Relaxed structures from a DFT study of atomic O adsorbed on Mo(110) precovered with 7.1 C per nm²

They can include metastable forms and reference structures, such as a clean host or a free molecule. Learned potentials proposed many of the starting structures, and made any amorphous part.

A slab (C8Mo64O), relaxed in rev-vdW-DF2 with the first 32 atoms held:
73
Lattice="10.9074 0 0 -3.6358 10.2836 0 0 0 22.5" pbc="T T F"
Mo 0 0 6
Mo 2.727 0 6
Mo 5.454 0 6
Mo 8.181 0 6
Mo -0.909 2.571 6
Mo 1.818 2.571 6
Mo 4.545 2.571 6
Mo 7.272 2.571 6
Mo -1.818 5.142 6
Mo 0.909 5.142 6
Mo 3.636 5.142 6
Mo 6.363 5.142 6
Mo -2.727 7.713 6
Mo 0 7.713 6
Mo 2.727 7.713 6
Mo 5.454 7.713 6
Mo 0.909 1.285 8.226
Mo 3.636 1.285 8.226
Mo 6.363 1.285 8.226
Mo 9.089 1.285 8.226
Mo 0 3.856 8.226
Mo 2.727 3.856 8.226
Mo 5.454 3.856 8.226
Mo 8.181 3.856 8.226
Mo -0.909 6.427 8.226
Mo 1.818 6.427 8.226
Mo 4.545 6.427 8.226
Mo 7.272 6.427 8.226
Mo -1.818 8.998 8.226
Mo 0.909 8.998 8.226
Mo 3.636 8.998 8.226
Mo 6.363 8.998 8.226
Mo 8.188 0.012 10.418
Mo -0.866 2.505 10.41
Mo 1.853 2.568 10.415
Mo 9.084 5.109 10.428
Mo 6.352 5.18 10.432
Mo 5.384 7.688 10.419
Mo 2.692 7.753 10.418
Mo 2.772 0.015 10.491
Mo 5.493 0.01 10.518
Mo 4.549 2.581 10.48
Mo 7.277 2.619 10.473
Mo 0.865 5.102 10.501
Mo 3.594 5.149 10.493
Mo 0.014 7.738 10.52
Mo 8.197 7.655 10.495
Mo 7.281 10.245 10.453
Mo 3.826 1.28 12.611
Mo 5.356 4.159 12.645
C 3.736 5.36 12.631
Mo -1.916 9.096 12.573
Mo 9.215 0.919 12.684
Mo 1.044 1.466 12.654
Mo 6.683 1.8 12.748
Mo -0.6 3.483 12.717
Mo 2.374 3.807 12.716
Mo -0.846 6.31 12.666
Mo 2.086 6.564 12.66
Mo 6.306 8.376 12.658
Mo 3.541 9.198 12.659
Mo 7.9 4.579 12.835
C 5.5 0.13 12.858
C 0.749 5.018 12.898
Mo 0.636 8.745 12.999
C 7.252 10.11 13.027
C 8.485 2.701 13.409
Mo 4.742 6.719 13.74
O 2.496 2.136 13.87
C 6.425 5.518 13.91
C 2.953 7.798 13.969
C -1.027 7.88 13.994
Mo 7.875 7.035 14.105

A slab (C8Mo64O), relaxed in rev-vdW-DF2 with the first 32 atoms held:
73
Lattice="10.9074 0 0 -3.6358 10.2836 0 0 0 22.5" pbc="T T F"
Mo 0 0 6
Mo 2.727 0 6
Mo 5.454 0 6
Mo 8.181 0 6
Mo -0.909 2.571 6
Mo 1.818 2.571 6
Mo 4.545 2.571 6
Mo 7.272 2.571 6
Mo -1.818 5.142 6
Mo 0.909 5.142 6
Mo 3.636 5.142 6
Mo 6.363 5.142 6
Mo -2.727 7.713 6
Mo 0 7.713 6
Mo 2.727 7.713 6
Mo 5.454 7.713 6
Mo 0.909 1.285 8.226
Mo 3.636 1.285 8.226
Mo 6.363 1.285 8.226
Mo 9.089 1.285 8.226
Mo 0 3.856 8.226
Mo 2.727 3.856 8.226
Mo 5.454 3.856 8.226
Mo 8.181 3.856 8.226
Mo -0.909 6.427 8.226
Mo 1.818 6.427 8.226
Mo 4.545 6.427 8.226
Mo 7.272 6.427 8.226
Mo -1.818 8.998 8.226
Mo 0.909 8.998 8.226
Mo 3.636 8.998 8.226
Mo 6.363 8.998 8.226
Mo 2.764 0.003 10.415
Mo 7.264 2.586 10.425
Mo -1.812 5.146 10.415
Mo 6.28 5.103 10.43
Mo 3.601 5.177 10.419
Mo -2.709 7.702 10.417
Mo 5.477 7.729 10.438
Mo 5.46 0.003 10.462
Mo 8.188 0.022 10.484
Mo 1.746 2.53 10.5
Mo 9.974 2.522 10.477
Mo 4.501 2.58 10.475
Mo 0.897 5.14 10.505
Mo 0.02 7.71 10.541
Mo 2.773 7.725 10.5
Mo -3.6 10.234 10.475
Mo 6.232 1.487 12.601
C 4.628 2.745 12.633
Mo 2.996 3.97 12.638
Mo 8.103 4.02 12.56
Mo 7.064 6.176 12.636
Mo 1.135 9.021 12.62
Mo 3.28 1.199 12.678
Mo 0.017 3.791 12.681
Mo -1.154 6.42 12.742
Mo 4.471 6.597 12.677
Mo -1.669 9.052 12.687
Mo 0.365 0.915 12.812
Mo 1.671 6.213 12.839
Mo 6.613 8.707 12.799
Mo 4.053 9.461 12.779
Mo 8.799 1.671 12.945
C 1.648 2.465 12.891
C 2.822 7.899 12.852
C 8.213 7.565 13.579
C 9.499 -0.001 13.743
Mo 5.617 4.105 13.686
C 0.185 5.431 13.846
C 7.234 2.751 13.931
C 3.803 5.241 13.943
O -0.227 9.859 13.852

A slab (C8Mo64), relaxed in rev-vdW-DF2 with the first 32 atoms held:
72
Lattice="10.9074 0 0 -3.6358 10.2836 0 0 0 22.5" pbc="T T F"
Mo 0 0 6
Mo 2.727 0 6
Mo 5.454 0 6
Mo 8.181 0 6
Mo -0.909 2.571 6
Mo 1.818 2.571 6
Mo 4.545 2.571 6
Mo 7.272 2.571 6
Mo -1.818 5.142 6
Mo 0.909 5.142 6
Mo 3.636 5.142 6
Mo 6.363 5.142 6
Mo -2.727 7.713 6
Mo 0 7.713 6
Mo 2.727 7.713 6
Mo 5.454 7.713 6
Mo 0.909 1.285 8.226
Mo 3.636 1.285 8.226
Mo 6.363 1.285 8.226
Mo 9.089 1.285 8.226
Mo 0 3.856 8.226
Mo 2.727 3.856 8.226
Mo 5.454 3.856 8.226
Mo 8.181 3.856 8.226
Mo -0.909 6.427 8.226
Mo 1.818 6.427 8.226
Mo 4.545 6.427 8.226
Mo 7.272 6.427 8.226
Mo -1.818 8.998 8.226
Mo 0.909 8.998 8.226
Mo 3.636 8.998 8.226
Mo 6.363 8.998 8.226
Mo 8.2 0.016 10.426
Mo -0.868 2.5 10.414
Mo 1.857 2.574 10.364
Mo 9.078 5.108 10.426
Mo 2.689 7.746 10.444
Mo 5.378 7.668 10.434
Mo -3.622 10.242 10.414
Mo 2.767 0.005 10.475
Mo 5.492 0.013 10.53
Mo 4.545 2.567 10.469
Mo 7.277 2.609 10.481
Mo 0.86 5.102 10.495
Mo 3.595 5.154 10.489
Mo 6.344 5.178 10.45
Mo 0.007 7.733 10.527
Mo 8.192 7.666 10.525
Mo 3.768 1.275 12.547
Mo 1.014 1.449 12.576
Mo 2.342 3.736 12.623
Mo 5.323 4.078 12.642
C 3.704 5.28 12.647
Mo 6.333 8.533 12.632
Mo 9.253 0.928 12.744
Mo -0.593 3.466 12.733
Mo -0.848 6.297 12.664
Mo 2.096 6.541 12.692
Mo -1.915 9.181 12.655
Mo 3.548 9.211 12.652
Mo 6.699 1.787 12.773
Mo 7.913 4.539 12.82
C 5.485 0.139 12.879
C 0.749 4.993 12.909
Mo 0.632 8.755 12.949
C 7.289 10.166 13.373
C 8.483 2.683 13.473
Mo 4.835 6.723 13.524
C 6.434 5.486 13.855
C 3.055 7.761 13.933
C -1.059 7.858 13.957
Mo 7.828 7.025 14.052
